Relaxed point defects in SiGe3Zn8O16 (P2)

Each is one defect in a periodic cell, named by the atoms that it adds and removes. Nearby atoms may have rearranged, and its site needn't be the most stable one. Unless it was free, the lattice is the bulk crystal's, which may come from another functional.

One interstitial H atom (Ge12HO64Si4Zn32, charge +1), relaxed in r2SCAN:
113
Lattice="-5.9004 5.903 8.1712 5.9004 5.903 -8.1712 -5.9196 5.903 -8.2056" pbc="T T T"
O -0.128 10.455 -14.176
O -1.38 11.715 -12.432
O 1.335 9.041 -12.297
Ge -0.023 10.328 -12.271
O -1.385 9.049 -12.242
Zn -1.494 13.276 -11.219
O 0.084 10.457 -10.371
O -3.182 13.178 -10.254
Zn -4.443 8.86 -10.239
Zn 1.485 8.88 -10.207
O -3.181 10.458 -10.166
Ge -4.463 11.823 -10.221
Zn -4.438 14.758 -10.228
O 0.046 7.272 -10.005
Zn -1.493 10.335 -9.177
O -4.648 6.051 -8.321
O 1.281 6.057 -8.329
O -1.293 8.605 -8.251
O -4.633 11.967 -8.322
Zn -2.976 7.447 -8.199
Si -0.021 7.39 -8.191
Zn 2.934 7.447 -8.173
O -4.656 8.597 -8.164
Si -5.919 13.264 -8.183
Zn -2.97 13.36 -8.2
O -1.309 6.064 -8.07
O 1.261 8.607 -8.146
O -1.3 11.981 -8.078
O -4.66 14.509 -8.147
O 4.591 6.072 -8.028
Zn -4.505 10.317 -7.264
Zn 1.45 10.327 -7.193
Zn -4.453 16.222 -7.195
O -6.013 7.27 -6.39
O -0.088 7.265 -6.389
O -5.996 13.143 -6.374
O -2.756 10.452 -6.346
O 3.144 4.549 -6.204
O -2.77 4.56 -6.216
Ge -1.488 5.921 -6.172
Zn -1.454 8.85 -6.2
Ge -1.477 11.834 -6.195
Ge 4.418 5.921 -6.128
O -2.763 7.288 -6.137
O 3.136 7.274 -6.106
O -2.763 13.173 -6.133
O -0.115 4.562 -5.998
O -6.022 10.439 -5.993
O -0.128 10.471 -5.985
Zn -4.463 7.334 -5.183
Zn -4.447 13.284 -5.154
Zn 1.45 7.381 -5.138
Zn -3.074 10.184 -4.426
O -1.368 5.822 -4.261
O -7.267 11.709 -4.252
O -1.444 11.68 -4.234
O 1.342 3.148 -4.118
O -1.372 3.153 -4.079
Zn -2.968 4.4 -4.102
Ge -0.012 4.438 -4.094
Zn 2.937 4.399 -4.077
O -4.595 9.006 -4.119
O 1.305 9.043 -4.108
O -7.298 9.051 -4.055
O -1.428 9.061 -4.073
Ge -5.945 10.319 -4.095
Ge -0.048 10.328 -4.078
O -4.562 5.805 -3.94
O 1.344 5.817 -3.926
O -4.524 11.669 -3.944
Zn -7.414 13.292 -3.057
Zn -1.475 7.382 -3.041
H -2.421 10.923 -2.574
O 0.087 4.555 -2.19
O -5.76 10.441 -2.183
O 0.069 10.45 -2.173
O -3.165 7.283 -2.064
Zn -4.437 8.826 -2.066
O -9.091 13.173 -2.085
O -3.171 13.172 -2.087
O -3.156 4.561 -1.982
Ge -4.445 5.916 -2.027
O -9.08 10.457 -2.003
Ge -4.495 11.872 -2.044
O -3.032 10.528 -1.915
O 0.055 1.356 -1.802
O -5.838 7.262 -1.825
O 0.062 7.266 -1.793
Zn -1.473 4.418 -0.986
Zn -7.388 10.33 -1.004
Zn -1.281 10.276 -0.768
O -4.618 6.066 -0.131
O -7.191 8.618 -0.066
Si -0.015 1.488 0.005
O -1.295 2.703 -0.039
Si -5.915 7.399 -0.024
Zn -2.972 7.415 0.013
O -4.625 8.624 0.005
O -1.294 8.556 0.008
O -1.297 6.038 0.143
Zn -4.451 10.326 0.989
O -5.99 7.278 1.791
Zn -1.506 2.952 2.04
O -2.768 4.546 1.993
Ge -1.477 5.905 2.033
Zn -7.406 8.87 2.005
O -2.759 7.258 2.078
Zn -1.504 8.839 2.076
Zn -4.45 7.381 3.039
Zn -2.988 4.389 4.088
O -4.596 5.811 4.253
Zn -7.366 7.413 5.114
Ge -4.45 5.915 6.162

One interstitial H atom (Ge12HO64Si4Zn32, charge -1), relaxed in r2SCAN:
113
Lattice="-5.9004 5.903 8.1712 5.9004 5.903 -8.1712 -5.9196 5.903 -8.2056" pbc="T T T"
O -0.126 10.448 -14.18
O -1.376 11.726 -12.463
O -1.387 9.032 -12.281
O 1.313 9.045 -12.282
Ge -0.051 10.331 -12.259
O -3.189 10.522 -10.426
O 0.022 10.462 -10.35
O -3.169 13.207 -10.284
Zn -4.413 8.915 -10.204
Zn 1.442 8.861 -10.193
Zn -4.406 14.788 -10.24
O 0.074 7.245 -9.992
Zn -1.627 10.335 -9.141
O -4.644 12.014 -8.376
O -4.625 6.039 -8.342
O 1.285 6.042 -8.306
Si 0.004 7.358 -8.168
Zn 2.944 7.433 -8.182
Zn -2.966 7.545 -8.198
O -4.712 8.553 -8.181
O -1.22 8.552 -8.219
H -2.967 10.088 -8.198
Zn -2.965 13.323 -8.2
O -4.635 14.531 -8.175
O -1.305 6.039 -8.058
O 4.604 6.041 -8.061
O 1.294 8.584 -8.124
O -1.288 12.014 -8.025
Zn -4.303 10.336 -7.258
Zn 1.468 10.317 -7.206
Zn -4.463 16.234 -7.221
O -6.005 7.245 -6.408
O -0.089 7.245 -6.37
O -5.984 13.175 -6.419
O 3.141 4.549 -6.222
O -2.794 4.571 -6.209
Ge -1.503 5.931 -6.175
Ge 4.433 5.915 -6.159
Zn -1.517 8.914 -6.194
Ge -7.355 11.814 -6.213
O -2.768 7.302 -6.139
O 3.156 7.273 -6.122
O -5.952 10.463 -6.051
Ge -1.465 11.854 -6.12
O -2.761 13.207 -6.116
O -0.137 4.552 -6
O -2.74 10.522 -5.974
O -0.081 10.478 -5.994
Zn -4.458 7.38 -5.169
Zn 1.455 7.41 -5.169
Zn -4.451 13.286 -5.157
O -1.417 5.815 -4.262
O -7.243 11.716 -4.298
Zn 2.904 4.39 -4.178
O -1.275 11.762 -4.216
O 1.305 3.143 -4.131
O -1.403 3.162 -4.057
Zn -2.997 4.402 -4.098
Ge -0.041 4.439 -4.097
O -7.244 9.045 -4.118
O -4.543 9.032 -4.12
O -1.315 9.046 -4.063
O 1.393 9.065 -4.138
Zn -8.834 10.306 -4.132
Ge -5.88 10.331 -4.141
Ge 0.031 10.342 -4.098
O 1.264 5.86 -3.979
Zn -2.914 10.293 -4.016
O -4.588 5.813 -3.931
O -4.555 11.725 -3.937
Zn -7.38 7.383 -3.072
Zn -1.481 7.383 -3.053
Zn -7.374 13.284 -3.059
O 0.069 4.575 -2.201
O -5.805 10.448 -2.22
O 0.127 10.455 -2.196
Ge 1.455 5.95 -2.076
O -3.173 7.262 -2.07
Ge -10.327 11.834 -2.054
O -9.063 13.205 -2.088
O -3.167 13.176 -2.071
O -3.193 4.547 -1.965
Ge -4.477 5.911 -2.015
Zn -4.434 8.85 -2.041
O -9.036 10.475 -2.02
O -3.152 10.452 -1.973
Ge -4.444 11.818 -2.036
O 0.078 1.342 -1.824
O -5.847 7.273 -1.81
O 0.07 7.303 -1.839
Zn -1.48 4.413 -0.989
Zn -7.368 10.331 -1.007
Zn -1.444 10.314 -1.007
O -1.306 2.681 -0.07
O -4.618 6.067 -0.124
O -7.196 8.628 -0.054
O -1.279 8.608 -0.056
Si -0.015 1.455 -0.026
Si -5.924 7.399 0.007
Zn -2.956 7.436 -0.012
Si 0.012 7.4 -0.031
O -4.633 8.608 0.032
O -1.292 6.067 0.101
Zn -4.467 10.314 0.983
O -5.979 7.304 1.816
O -2.719 4.547 1.941
Zn -1.454 2.958 2
O -2.738 7.263 2.047
Zn -7.424 8.884 2.011
Zn -1.477 8.851 2.016
Zn -4.429 7.383 3.031
O -4.494 5.815 4.239
Zn -7.367 7.409 5.146

One interstitial H atom (Ge30HO160Si10Zn80, atomic moments summing to 0.8 μB), relaxed in r2SCAN:
281
Lattice="11.8104 -5.903 -8.154 5.9004 11.8061 -8.1712 5.9196 11.8061 8.2056" pbc="T T T"
O 17.627 7.258 -14.52
Ge 16.238 5.913 -14.309
O 14.957 7.269 -14.272
O 16.357 5.81 -12.395
O 13.167 9.045 -12.273
Zn 14.759 4.395 -12.239
O 16.361 9.044 -12.215
O 19.075 9.041 -12.245
Ge 17.721 10.327 -12.234
O 13.162 5.814 -12.083
Zn 16.252 7.381 -11.182
O 11.908 4.555 -10.347
O 11.911 10.454 -10.348
O 17.818 10.456 -10.329
Ge 13.271 0.025 -10.191
O 14.56 1.374 -10.213
Zn 13.301 2.961 -10.18
Ge 13.28 5.917 -10.169
O 14.562 7.274 -10.209
Zn 13.301 8.859 -10.18
Ge 13.284 11.816 -10.172
O 20.472 13.176 -10.189
O 14.564 4.554 -10.123
O 14.567 10.452 -10.128
Ge 19.186 11.821 -10.148
O 11.883 1.371 -9.97
O 11.889 7.265 -9.958
O 17.797 7.262 -9.941
O 17.797 13.169 -9.941
Zn 10.344 4.421 -9.143
Zn 16.251 4.421 -9.126
Zn 10.344 10.322 -9.144
Zn 16.252 10.322 -9.127
O 13.094 0.167 -8.289
O 13.106 6.058 -8.274
O 7.19 11.954 -8.294
O 13.112 11.954 -8.275
O 19.013 11.963 -8.255
Si 11.799 -4.432 -8.159
Si 11.811 1.488 -8.16
O 10.531 2.702 -8.202
Zn 8.86 7.44 -8.163
Si 11.812 7.386 -8.153
O 10.532 8.604 -8.2
O 16.441 8.604 -8.186
Zn 14.773 13.341 -8.151
O 16.442 14.51 -8.187
O 13.067 -3.221 -8.113
Zn 14.769 1.534 -8.149
O 13.092 2.705 -8.108
Zn 14.768 7.439 -8.149
Si 17.72 7.385 -8.136
O 7.185 8.605 -8.122
O 13.092 8.603 -8.105
O 19.001 8.602 -8.087
Si 11.823 13.276 -8.149
Si 17.72 13.292 -8.137
Zn 20.679 13.344 -8.132
O 19.002 14.508 -8.088
O 10.515 0.156 -8.037
O 10.516 6.057 -8.033
O 16.425 6.057 -8.016
O 10.522 11.953 -8.031
O 16.425 11.961 -8.02
Zn 13.29 -1.483 -7.161
Zn 7.371 4.418 -7.18
Zn 13.279 4.419 -7.163
Zn 7.369 10.322 -7.18
Zn 13.276 10.318 -7.16
Zn 19.185 10.323 -7.15
Zn 19.189 16.226 -7.146
O 11.734 1.36 -6.352
O 5.825 7.265 -6.366
O 11.731 7.263 -6.347
O 17.64 7.263 -6.332
O 11.739 13.157 -6.343
O 17.637 13.168 -6.334
O 9.066 -1.355 -6.19
O 9.056 4.549 -6.183
O 14.965 4.552 -6.166
O 9.055 10.454 -6.183
O 14.964 10.452 -6.171
O 14.967 16.358 -6.169
Zn 10.324 -2.952 -6.134
Ge 10.347 0.011 -6.143
O 9.061 1.365 -6.101
O 14.969 1.371 -6.081
Zn 10.32 2.953 -6.128
Zn 16.228 2.959 -6.11
Ge 10.339 5.914 -6.138
Ge 16.249 5.915 -6.121
O 9.058 7.27 -6.098
O 14.967 7.271 -6.084
Zn 10.318 8.857 -6.127
Zn 16.228 8.857 -6.113
Ge 10.34 11.817 -6.139
Ge 16.246 11.818 -6.124
O 9.06 13.177 -6.103
O 14.967 13.174 -6.085
O 20.879 13.174 -6.07
Zn 10.326 14.762 -6.124
Zn 16.228 14.762 -6.113
Zn 22.141 14.76 -6.094
O 20.876 16.355 -6.15
O 11.728 -1.352 -5.97
O 5.804 4.552 -5.979
O 11.711 4.552 -5.961
O 5.801 10.454 -5.978
O 11.71 10.451 -5.959
O 11.714 16.361 -5.956
O 17.617 10.456 -5.95
O 17.622 16.36 -5.946
Zn 7.371 1.477 -5.128
Zn 13.279 1.473 -5.109
Zn 7.369 7.378 -5.125
Zn 13.278 7.379 -5.11
Zn 7.368 13.284 -5.13
Zn 13.282 13.282 -5.107
Zn 19.185 13.293 -5.104
Zn 19.188 19.186 -5.095
O 4.549 5.811 -4.25
O 10.465 -0.094 -4.231
O 10.454 5.808 -4.223
O 16.367 5.811 -4.208
O 10.454 11.712 -4.224
O 16.357 11.711 -4.211
O 10.479 17.629 -4.207
O 16.37 17.619 -4.208
Ge 5.906 -1.478 -4.078
Zn 8.863 -1.509 -4.073
O 4.546 3.138 -4.063
O 7.258 3.139 -4.094
O 13.17 3.139 -4.082
Ge 5.899 4.424 -4.074
Zn 8.853 4.39 -4.067
Ge 11.812 4.424 -4.059
Zn 14.766 4.393 -4.051
O 4.545 9.042 -4.053
O 7.261 9.042 -4.098
O 13.168 9.042 -4.081
O 19.073 9.043 -4.076
Ge 5.903 10.327 -4.076
Zn 8.855 10.294 -4.068
Ge 11.811 10.327 -4.058
Zn 14.762 10.292 -4.054
O 13.18 14.948 -4.081
O 19.084 14.95 -4.067
Ge 11.823 16.232 -4.054
O 10.453 3.14 -4.036
O 10.452 9.042 -4.035
O 16.36 9.044 -4.021
Ge 17.716 10.329 -4.048
O 10.467 14.946 -4.026
O 16.367 14.95 -4.023
Zn 8.871 16.198 -4.027
Zn 14.773 16.203 -4.049
Ge 17.725 16.233 -4.044
O 7.264 -0.094 -3.915
O 13.171 -0.091 -3.887
O 7.254 5.809 -3.907
O 13.168 5.81 -3.895
O 7.259 11.714 -3.912
O 13.169 11.712 -3.893
O 19.061 11.726 -3.896
O 13.181 17.616 -3.89
Zn 4.443 1.478 -3.024
Zn 10.353 1.474 -3.012
Zn 4.442 7.376 -3.028
Zn 10.349 7.379 -3.008
Zn 16.258 7.38 -2.994
Zn 10.354 13.279 -3.006
Zn 16.257 13.284 -3
Zn 10.356 19.195 -2.998
Zn 16.264 19.187 -2.991
O 5.992 4.551 -2.167
O 11.914 4.553 -2.157
O 6.007 10.456 -2.175
O 11.916 10.455 -2.157
O 11.924 16.359 -2.152
O 2.75 1.374 -2.052
O 2.757 4.566 -2.073
O 17.826 10.459 -2.145
O 8.664 1.367 -2.041
Zn 1.485 2.959 -2.03
Zn 7.396 2.953 -2.003
Zn 13.308 2.957 -1.99
Ge 7.373 5.914 -1.994
Ge 13.287 5.916 -1.981
O 8.657 7.269 -2.038
O 14.568 7.271 -2.022
Zn 7.398 8.859 -2.007
Zn 13.308 8.858 -1.99
O 8.662 10.453 -1.951
Ge 7.379 11.818 -1.997
Ge 13.29 11.816 -1.98
O 8.661 13.175 -2.037
O 14.571 13.173 -2.021
Zn 7.394 14.759 -2.003
Zn 13.312 14.761 -1.989
Ge 13.296 17.722 -1.977
O 14.575 19.079 -2.018
Zn 13.312 20.667 -1.99
O 8.655 4.549 -1.949
O 14.571 4.55 -1.934
O 14.573 10.452 -1.934
O 8.662 16.357 -1.941
O 14.577 16.356 -1.931
O 5.995 1.355 -1.789
O 5.986 7.263 -1.784
O 11.896 7.264 -1.771
O 17.802 7.256 -1.759
O 11.901 13.165 -1.77
O 11.905 19.071 -1.768
Zn 4.429 4.42 -0.977
Zn 10.347 4.421 -0.956
Zn 10.35 10.323 -0.955
Zn 10.358 16.225 -0.951
Zn 16.261 4.417 -0.942
Zn 16.261 10.32 -0.938
O 7.207 6.058 -0.1
O 13.113 6.058 -0.086
O 7.205 11.96 -0.102
O 13.117 11.958 -0.085
O 13.12 17.864 -0.083
Zn 2.956 1.546 0.007
O 4.655 2.682 -0.024
H 2.955 4.288 0.008
Si 5.911 7.391 0.024
Zn 8.867 7.438 0.023
Si 11.819 7.387 0.034
Zn 14.771 7.437 0.041
O 4.631 8.609 -0.027
O 10.539 8.604 -0.015
O 16.44 8.598 -0.001
Zn 8.868 13.34 0.023
Si 11.823 13.287 0.034
Zn 14.779 13.34 0.04
O 10.544 14.505 -0.015
Si 11.825 19.194 0.035
O 10.544 20.411 -0.014
O 7.202 2.694 0.069
O 7.192 8.605 0.067
O 13.098 8.604 0.083
O 13.103 14.505 0.084
O 4.628 6.069 0.152
O 10.524 6.058 0.153
O 16.43 6.052 0.17
O 10.527 11.96 0.154
O 10.531 17.866 0.153
Zn 7.378 4.416 1.008
Zn 7.379 10.322 1.01
Zn 13.292 10.321 1.026
O 5.837 7.273 1.833
O 11.741 7.264 1.839
O 11.745 13.164 1.839
Ge 10.349 5.916 2.048
O 9.068 10.453 2.003
Ge 10.351 11.818 2.049
O 9.07 16.356 1.991
Ge 10.356 17.724 2.045
O 3.153 4.565 2.088
Ge 4.449 5.927 2.053
O 9.068 7.272 2.087
Zn 10.33 8.857 2.059
O 9.069 13.174 2.086
Zn 10.337 14.757 2.055
O 5.812 10.457 2.21
O 11.724 10.455 2.226
Zn 7.384 7.381 3.067
Zn 7.377 13.279 3.057
O 10.47 11.715 3.964
O 4.554 9.047 4.136
O 7.274 9.046 4.09
Ge 5.914 10.329 4.112
Zn 8.869 10.298 4.12
Zn 8.858 16.196 4.076
O 10.467 9.044 4.15
O 7.272 11.715 4.277
O 6.018 10.453 6.012
O 8.676 10.456 6.235
Ge 7.39 11.819 6.191
